Relaxed structures: P-3m1 TiTe2(0001) on Fm-3m Xe(111)

4 cells of TiTe2(0001) on 3 of Xe(111), with [2-1-10] along [1-21]; the film is strained by −0.9% and −0.9% in the plane and +1.2% along its normal. The learned potential PET-MAD placed the film on the substrate, for up to three pairs of terminations. DFT then relaxed up to 6 Å on each side of the interface, with the rest of the substrate held and the rest of the film rigid, and the same atoms of each slab alone.

The interface (16 Te, 8 Ti and 18 Xe atoms), relaxed in r2SCAN+rVV10:
42
Lattice="0 7.4966 0 -6.4922 -3.7483 0 0 0 46.08" pbc="T T F"
Xe -2.173 1.24 6.998
Xe -4.337 4.989 6.998
Xe -0.009 4.989 6.998
Xe -2.176 -1.25 10.612
Xe -4.34 2.498 10.612
Xe -0.012 2.498 10.612
Xe -4.328 0 14.222
Xe 0 0 14.222
Xe -2.164 3.748 14.222
Xe -4.328 -2.499 17.756
Xe -2.164 1.249 17.756
Xe 0 4.998 17.756
Xe -6.49 -1.242 21.35
Xe -4.305 2.477 21.358
Xe -2.179 6.223 21.36
Xe -6.475 3.732 24.834
Xe -4.315 -0.02 25.09
Xe -2.152 3.73 25.09
Te -3.265 1.819 28.972
Te -0.02 3.691 28.974
Te -3.265 5.566 28.974
Te -0.02 7.44 28.987
Ti -4.348 -0.048 30.701
Ti -1.103 1.829 30.707
Ti -4.347 3.7 30.707
Ti -1.103 5.574 30.707
Te -5.428 -1.926 32.414
Te -2.184 -0.054 32.414
Te -5.428 1.82 32.414
Te -2.182 3.694 32.416
Te -3.258 1.838 35.709
Te -0.012 3.712 35.709
Te -3.258 5.586 35.709
Te -0.012 7.46 35.709
Ti -4.341 -0.049 37.427
Ti -1.095 1.825 37.427
Ti -4.341 3.699 37.427
Ti -1.095 5.573 37.427
Te -5.424 -1.914 39.154
Te -2.178 -0.04 39.154
Te -5.424 1.834 39.154
Te -2.178 3.709 39.154

The strained slab of P-3m1 TiTe2(0001) alone (16 Te and 8 Ti atoms), relaxed in r2SCAN+rVV10:
24
Lattice="0 7.4966 0 -6.4922 -3.7483 0 0 0 24" pbc="T T F"
Te -3.285 1.816 6.929
Te -0.038 3.69 6.929
Te -3.284 5.564 6.929
Te -0.039 7.439 6.929
Ti -4.367 -0.052 8.656
Ti -1.12 1.82 8.657
Ti -4.366 3.696 8.656
Ti -1.121 5.57 8.657
Te -5.448 -1.93 10.363
Te -2.201 -0.056 10.363
Te -5.447 1.818 10.363
Te -2.202 3.693 10.363
Te -3.276 1.826 13.594
Te -0.03 3.7 13.594
Te -3.276 5.574 13.594
Te -0.03 7.448 13.594
Ti -4.359 -0.062 15.312
Ti -1.113 1.813 15.312
Ti -4.359 3.687 15.312
Ti -1.113 5.561 15.312
Te -5.442 -1.926 17.039
Te -2.196 -0.052 17.039
Te -5.442 1.822 17.039
Te -2.196 3.696 17.039
